Relaxed surfaces of B10Hf4Mg2CdNa2Ag (P3m1)

Miller indices refer to the conventional cell with roughly a = 3.1 Å, c = 30.7 Å. A slab's termination, or an adsorbate's site, needn't be the most stable one. Unless it was free, the lattice is the bulk crystal's, which may come from another functional.

A (01-13) slab (4 Ag, 40 B, 4 Cd, 16 Hf, 8 Mg and 8 Na atoms), relaxed in r2SCAN with the first 38 atoms held:
80
Lattice="3.1327 0 0 -1.5664 31.8074 0 0 0 28.1468" pbc="T T F"
B 0 8.579 11.84
B 1.566 4.991 11.855
B 1.566 26.018 11.902
B 0 29.601 11.889
Mg 1.566 10.469 12.275
Hf 1.566 31.51 12.319
Cd 0 13.14 12.504
B 1.566 1.625 12.745
B 0 5.219 12.73
Na 1.566 16.05 12.669
B 0 26.238 12.779
Hf 1.566 7.129 13.159
Hf 1.566 28.158 13.206
B 0 1.854 13.62
B 0 9.049 13.587
Na 1.566 19.663 13.584
B 0 30.067 13.636
Ag 0 22.398 13.795
Hf 1.566 3.776 14.047
Mg 1.566 24.811 14.092
B 0 5.685 14.477
B 1.566 9.273 14.463
B 0 26.712 14.524
B 1.566 30.295 14.511
Hf 1.566 0.397 14.941
Mg 0 11.163 14.898
Cd 1.566 13.834 15.127
Na 0 16.744 15.292
B 0 2.319 15.368
B 1.566 5.913 15.352
B 1.566 26.932 15.401
Hf 0 7.824 15.782
Hf 0 28.852 15.829
B 1.566 2.548 16.243
B 1.566 9.743 16.209
Na 0 20.358 16.206
B 1.566 30.761 16.259
Ag 1.566 23.092 16.418
B 1.566 0.322 7.794
B 0 0.437 8.29
B 0 7.974 8.723
Hf 1.566 2.433 8.823
B 1.566 8.026 9.157
B 0 4.18 9.321
Na 0 15.325 9.465
Mg 0 10.064 9.633
Hf 0 30.809 9.729
B 1.566 4.512 10.047
Cd 1.566 12.54 9.984
B 0 0.925 10.104
Na 0 19.282 10.38
Hf 0 6.382 10.515
Hf 0 27.456 10.686
B 1.566 1.156 10.979
B 1.566 8.373 10.987
B 1.566 29.337 11.017
Mg 0 24.186 11.357
Hf 0 3.066 11.465
Ag 1.566 21.839 11.52
Hf 0 4.519 16.636
Mg 0 25.501 16.674
B 0 9.91 17.082
B 1.566 27.372 17.148
B 0 30.994 17.136
B 1.566 6.358 17.204
Hf 0 1.095 17.51
Mg 1.566 11.779 17.631
Cd 0 14.4 17.742
B 0 6.716 17.923
B 0 27.545 18.001
Hf 1.566 8.478 18.324
Hf 1.566 29.524 18.469
Na 1.566 17.17 18.609
Ag 0 23.585 18.687
B 0 31.503 18.948
Mg 1.566 25.821 19.347
Na 1.566 21.048 19.413
B 1.566 31.64 19.446
B 0 27.867 19.829
B 1.566 27.933 20.261

A (01-11) slab (4 Ag, 40 B, 4 Cd, 16 Hf, 8 Mg and 8 Na atoms), relaxed in r2SCAN with the first 28 atoms held:
80
Lattice="3.1327 0 0 -1.5664 30.868 0 0 0 25.6668" pbc="T T F"
Mg 0 22.467 10.905
B 0 0.323 11.043
B 1.566 7.33 11.333
B 1.566 27.723 11.349
B 1.566 3.867 11.638
B 1.566 24.266 11.654
B 1.566 0.4 11.944
Mg 0 9.119 12.083
Na 1.566 17.718 12.232
B 0 27.799 12.25
Hf 0 5.677 12.386
B 0 24.334 12.556
Hf 0 2.222 12.691
Cd 1.566 11.711 12.762
Ag 0 20.377 12.905
Hf 1.566 29.608 12.998
B 1.566 7.496 13.134
Hf 1.566 26.153 13.303
B 1.566 4.03 13.44
Na 0 14.551 13.419
Mg 1.566 22.705 13.607
B 1.566 0.562 13.746
B 0 7.568 14.035
B 0 27.961 14.052
B 0 4.106 14.341
B 0 24.504 14.357
B 0 0.639 14.647
Mg 1.566 9.357 14.785
Na -0.008 13.065 7.479
Hf 1.566 29.152 7.669
Mg 1.566 22.523 8.009
Hf 1.566 25.739 7.982
B 1.566 7.283 8.133
B 1.566 3.584 8.334
Ag 0 20.319 8.292
B 0 30.789 8.39
B 0 7.286 8.582
B 0 27.506 8.653
B 0 3.619 8.845
Na -0.001 17.433 8.869
B 0 24.154 8.96
B 0 0.117 9.176
Mg 1.566 9.178 9.407
B 1.566 27.586 9.54
Hf 1.566 5.48 9.692
B 1.566 24.168 9.841
Hf 1.566 1.907 9.951
Cd 0 11.552 10.161
Na 1.565 14.406 10.337
Hf 0 29.344 10.336
B 0 7.305 10.458
Ag 1.566 20.073 10.543
Hf 0 25.95 10.618
B 0 3.776 10.728
B 1.566 28.047 14.962
Hf 1.566 5.888 15.071
B 1.566 24.507 15.23
Ag 1.566 20.478 15.273
Hf 1.566 2.49 15.355
Cd 0 11.976 15.402
Na 0 17.754 15.387
Hf 0 29.922 15.74
B 0 7.673 15.844
Hf 0 26.334 16.001
B 0 4.251 16.152
Mg 0 22.607 16.261
B 0 0.845 16.516
B 1.566 7.702 16.731
B 1.566 28.204 16.845
Na 1.566 14.695 16.914
B 1.566 4.336 17.04
B 1.566 24.521 17.102
B 1.566 1.043 17.301
B 0 28.241 17.352
B 0 24.509 17.546
Mg 0 9.384 17.621
Hf 0 6.107 17.704
Hf 0 2.683 18.02
Cd 1.566 11.832 18.095
Na 1.566 19.63 18.062
